Relaxed structures: I-4 Zr3Te(110) on Fm-3m Au(110)

1 cell of Zr3Te(110) on 4 of Au(110), with [001] along [1-10]; the film is strained by +2.9% and +2.3% in the plane and −2.1% along its normal. The learned potential PET-MAD placed the film on the substrate, for up to three pairs of terminations. DFT then relaxed up to 6 Å on each side of the interface, with the rest of the substrate held and the rest of the film rigid, and the same atoms of each slab alone.

The interface (32 Au, 8 Te and 24 Zr atoms), relaxed in r2SCAN+rVV10:
64
Lattice="-5.8147 0 0 -2.9074 -8.2232 0 0 0 40.32" pbc="T T F"
Au -7.262 -6.171 6.987
Au -4.355 -6.171 6.987
Au -4.355 -2.059 6.987
Au -1.447 -2.059 6.987
Au -5.81 -4.115 8.246
Au -2.903 -4.115 8.246
Au -5.81 -0.004 8.246
Au -2.903 -0.004 8.246
Au -7.264 -6.169 9.83
Au -4.357 -6.169 9.83
Au -4.357 -2.057 9.83
Au -1.45 -2.057 9.83
Au -5.813 -4.111 11.244
Au -2.906 -4.111 11.244
Au -5.813 0.001 11.244
Au -2.906 0.001 11.244
Au -7.267 -6.129 12.664
Au -4.333 -2.126 12.694
Au -1.445 -2.091 12.672
Au -4.36 -6.122 12.775
Au -5.757 -8.206 14.115
Au -2.901 -8.173 14.077
Au -5.772 -4.142 14.263
Au -2.941 -4.233 14.373
Au -7.125 -6.2 15.468
Au -4.384 -2.011 15.51
Au -1.466 -2.046 15.484
Au -0.008 0.001 16.904
Au -4.568 -5.914 16.996
Au -2.893 -0.256 17.212
Au -2.973 -3.602 17.344
Au -5.898 -3.42 17.52
Zr -7.337 -6.054 18.146
Zr -4.612 -1.306 19.123
Zr -4.216 -7.632 19.41
Zr -4.369 -4.622 19.678
Zr -1.73 -2.826 19.701
Zr -7.706 -6.374 21.025
Te -2.981 -0.609 21.473
Te -6.194 -4.073 22.038
Zr -5.889 -1.097 22.068
Zr -3.292 -3.383 22.409
Zr -4.515 -6.426 22.656
Zr -7.406 -5.902 24.212
Zr -3.271 -0.736 24.397
Zr -5.826 -3.007 24.709
Te -0.337 -0.023 24.789
Te -2.93 -3.515 25.338
Zr -4.782 -5.982 25.846
Zr -1.685 -1.293 27.082
Zr -7.17 -7.723 27.182
Zr -7.17 -4.692 27.502
Zr -4.593 -2.896 27.606
Zr -4.753 -6.404 28.853
Te -5.826 -0.664 29.319
Te -3.201 -4.132 29.9
Zr -2.922 -1.135 30.021
Zr -6.104 -3.429 30.356
Zr -7.421 -6.498 30.489
Zr -4.704 -5.841 31.867
Zr -0.398 -0.726 32.126
Zr -2.729 -2.979 32.476
Te -6.207 -8.219 32.796
Te -5.653 -3.389 33.354

The strained slab of I-4 Zr3Te(110) alone (8 Te and 24 Zr atoms), relaxed in r2SCAN+rVV10:
32
Lattice="-5.8147 0 0 -2.9074 -8.2232 0 0 0 28.8" pbc="T T F"
Zr -7.596 -6.007 6.827
Zr -4.662 -1.036 7.737
Zr -4.258 -7.558 8.016
Zr -4.333 -4.651 8.292
Zr -1.708 -2.946 8.297
Zr -7.684 -6.348 9.582
Te -2.97 -0.608 10.053
Te -6.18 -4.071 10.639
Zr -5.88 -1.103 10.616
Zr -3.273 -3.371 10.964
Zr -4.52 -6.427 11.239
Zr -7.409 -5.885 12.789
Zr -3.274 -0.718 12.973
Zr -5.829 -2.99 13.286
Te -0.34 -0.005 13.365
Te -2.933 -3.498 13.915
Zr -4.784 -5.965 14.423
Zr -1.688 -1.275 15.659
Zr -7.172 -7.705 15.758
Zr -7.173 -4.674 16.079
Zr -4.596 -2.878 16.183
Zr -4.756 -6.386 17.43
Te -5.829 -0.647 17.895
Te -3.204 -4.114 18.477
Zr -2.924 -1.118 18.598
Zr -6.107 -3.411 18.932
Zr -7.424 -6.48 19.066
Zr -4.707 -5.824 20.443
Zr -0.401 -0.708 20.702
Zr -2.732 -2.962 21.053
Te -6.21 -8.201 21.372
Te -5.656 -3.372 21.93

The interface (32 Au, 8 Te and 24 Zr atoms), relaxed in r2SCAN+rVV10:
64
Lattice="-5.8147 0 0 -2.9074 -8.2232 0 0 0 40.32" pbc="T T F"
Au -7.262 -6.171 7.223
Au -4.355 -6.171 7.223
Au -4.355 -2.059 7.223
Au -1.447 -2.059 7.223
Au -5.81 -4.115 8.482
Au -2.903 -4.115 8.482
Au -5.81 -0.004 8.482
Au -2.903 -0.004 8.482
Au -7.264 -6.169 10.066
Au -4.357 -6.169 10.066
Au -4.357 -2.057 10.066
Au -1.45 -2.057 10.066
Au -5.813 -4.111 11.48
Au -2.906 -4.111 11.48
Au -5.813 0.001 11.48
Au -2.906 0.001 11.48
Au -4.355 -6.185 12.919
Au -7.284 -6.177 13.001
Au -4.362 -2.062 12.957
Au -1.445 -2.052 12.97
Au -2.922 -0.011 14.332
Au -5.817 -4.113 14.372
Au -2.874 -4.122 14.392
Au -0.005 -0.014 14.493
Au -4.397 -6.087 15.736
Au -1.269 -2.13 15.922
Au -4.319 -2.001 15.899
Au -7.361 -6.32 16.11
Au -2.627 -0.074 17.083
Au -2.937 -3.955 17.306
Au -5.87 -4.244 17.394
Au -3.425 -6.671 18.265
Zr -1.71 -1.874 18.976
Zr -6.241 -6.784 19.204
Zr -4.445 -4.121 19.731
Te -4.68 -1.163 19.706
Te -7.387 -4.448 20.474
Zr -3.387 -7.133 20.957
Zr -6.157 -2.264 22.057
Zr -2.962 -0.568 22.115
Zr -5.833 -5.782 22.517
Zr -3.323 -3.998 22.674
Zr -3.462 -7.508 23.873
Te -4.506 -1.722 24.377
Te -1.918 -5.216 24.911
Zr -1.589 -2.236 24.999
Zr -4.849 -4.501 25.315
Zr -6.076 -7.554 25.497
Zr -3.174 -6.946 27.099
Zr -4.854 -1.779 27.283
Zr -1.594 -4.051 27.595
Te -1.92 -1.067 27.675
Te -4.513 -4.559 28.225
Zr -6.364 -7.026 28.732
Zr -3.256 -2.332 29.951
Zr -5.885 -0.561 30.084
Zr -2.999 -5.738 30.46
Zr -6.177 -3.975 30.502
Zr -6.355 -7.381 31.675
Te -1.712 -1.697 32.373
Zr -4.61 -2.202 32.579
Zr -1.829 -4.537 33.03
Zr -3.04 -7.554 33.117
Te -4.766 -5.141 33.109

The strained slab of I-4 Zr3Te(110) alone (8 Te and 24 Zr atoms), relaxed in r2SCAN+rVV10:
32
Lattice="-5.8147 0 0 -2.9074 -8.2232 0 0 0 26.88" pbc="T T F"
Te -4.758 -1.257 6.648
Zr -5.971 -7.066 6.733
Zr -1.815 -1.708 6.78
Zr -4.615 -4.213 7.127
Te -1.74 -4.659 7.287
Zr -3.39 -7.207 8.038
Zr -6.159 -2.418 9.246
Zr -2.903 -0.572 9.356
Zr -5.871 -5.756 9.628
Zr -3.222 -3.994 9.767
Zr -3.386 -7.545 11.061
Te -4.484 -1.754 11.52
Te -1.895 -5.248 12.054
Zr -1.567 -2.268 12.142
Zr -4.827 -4.533 12.458
Zr -6.053 -7.587 12.64
Zr -3.152 -6.978 14.241
Zr -4.832 -1.811 14.426
Zr -1.572 -4.083 14.738
Te -1.897 -1.098 14.818
Te -4.491 -4.591 15.367
Zr -6.342 -7.058 15.875
Zr -3.234 -2.364 17.093
Zr -5.863 -0.593 17.227
Zr -2.976 -5.77 17.603
Zr -6.155 -4.007 17.645
Zr -6.333 -7.413 18.817
Te -1.69 -1.729 19.515
Zr -4.588 -2.234 19.722
Zr -1.806 -4.569 20.173
Zr -3.017 -7.586 20.26
Te -4.744 -5.173 20.252
